Relaxed point defects in GaTi3N2 (P63/mmc)

Each is one defect in a periodic cell, named by the atoms that it adds and removes. Nearby atoms may have rearranged, and its site needn't be the most stable one. Unless it was free, the lattice is the bulk crystal's, which may come from another functional.

One Ga vacancy (Ga17N36Ti54), relaxed in r2SCAN:
107
Lattice="-8.9932 0 0 4.4966 -7.7884 0 0 0 18.1177" pbc="T T T"
Ti -1.499 -7.785 0.01
Ti 1.499 -7.785 0.01
Ti -2.995 -5.194 0.01
Ti 0 -5.192 0.007
Ti 2.995 -5.194 0.01
Ti -1.496 -2.598 0.01
Ti 1.496 -2.598 0.01
Ti 0 0 0.011
N -2.992 -6.92 1.253
N 0 -6.92 1.255
N 2.992 -6.92 1.253
N -4.497 -4.345 1.271
N -1.496 -4.328 1.255
N 1.496 -4.328 1.255
N -6.011 -1.722 1.271
N -2.982 -1.722 1.271
N 0 -1.737 1.253
Ti -4.497 -6.067 2.37
Ti -1.502 -6.059 2.375
Ti 1.502 -6.059 2.375
Ti -5.997 -3.463 2.372
Ti -2.996 -3.463 2.372
Ti 0 -3.458 2.375
Ti -7.502 -0.861 2.37
Ti -4.497 -0.863 2.372
Ti -1.491 -0.861 2.37
Ga -5.952 -5.253 4.529
Ga -3.042 -5.253 4.529
Ga 0 -5.192 4.529
Ga -4.497 -2.596 4.529
Ga -7.525 -2.528 4.529
Ga -1.468 -2.528 4.529
Ga -6.07 -0.008 4.529
Ga -2.923 -0.008 4.529
Ti -4.497 -6.067 6.689
Ti -1.502 -6.059 6.684
Ti 1.502 -6.059 6.684
Ti -5.997 -3.463 6.687
Ti -2.996 -3.463 6.687
Ti 0 -3.458 6.684
Ti -7.502 -0.861 6.689
Ti -4.497 -0.863 6.687
Ti -1.491 -0.861 6.689
N -2.992 -6.92 7.806
N 0 -6.92 7.804
N 2.992 -6.92 7.806
N -4.497 -4.345 7.787
N -1.496 -4.328 7.804
N 1.496 -4.328 7.804
N -6.011 -1.722 7.787
N -2.982 -1.722 7.787
N 0 -1.737 7.806
Ti -1.499 -7.785 9.049
Ti 1.499 -7.785 9.049
Ti -2.995 -5.194 9.049
Ti 2.995 -5.194 9.049
Ti -1.496 -2.598 9.049
Ti 1.496 -2.598 9.049
Ti 0 0 9.048
Ti 0 -5.192 9.052
Ti -4.497 -2.596 9.061
N -4.497 -6.06 10.298
N -1.499 -6.058 10.298
N 1.499 -6.058 10.298
N -5.996 -3.462 10.297
N -2.998 -3.462 10.297
N 0 -3.462 10.298
N -7.496 -0.864 10.298
N -4.497 -0.865 10.297
N -1.497 -0.864 10.298
Ti -2.998 -6.923 11.424
Ti 0 -6.924 11.422
Ti 2.998 -6.923 11.424
Ti -4.497 -4.328 11.417
Ti -1.5 -4.326 11.422
Ti 1.5 -4.326 11.422
Ti -5.997 -1.73 11.417
Ti -2.997 -1.73 11.417
Ti 0 -1.731 11.424
Ga -2.998 -5.192 13.588
Ga 0 -5.192 13.588
Ga 2.998 -5.192 13.588
Ga -4.497 -2.596 13.588
Ga -1.499 -2.595 13.588
Ga 1.499 -2.595 13.588
Ga -5.996 -0.001 13.588
Ga -2.997 -0.001 13.588
Ga 0 0 13.588
Ti -2.998 -6.923 15.752
Ti 0 -6.924 15.754
Ti 2.998 -6.923 15.752
Ti -4.497 -4.328 15.76
Ti -1.5 -4.326 15.754
Ti 1.5 -4.326 15.754
Ti -5.997 -1.73 15.76
Ti -2.997 -1.73 15.76
Ti 0 -1.731 15.752
N -4.497 -6.06 16.879
N -1.499 -6.058 16.879
N 1.499 -6.058 16.879
N -5.996 -3.462 16.879
N -2.998 -3.462 16.879
N 0 -3.462 16.879
N -7.496 -0.864 16.879
N -4.497 -0.865 16.879
N -1.497 -0.864 16.879
Ti -4.497 -2.596 18.115
